Relaxed crystal structures

Co6Ge2Si (Amm2), relaxed in r2SCAN:
{"group": "Amm2", "cell": {"a": 2.722, "b": 11.279, "c": 6.668}, "sites": [["Co", "2a", 0, 0, 0], ["Co", "2b", 0.5, 0, 0.3145], ["Co", "4d", 0, 0.1255, 0.5405], ["Co", "4e", 0.5, 0.1831, 0.8803], ["Ge", "4d", 0, 0.1796, 0.1881], ["Si", "2b", 0.5, 0, 0.7184]]}
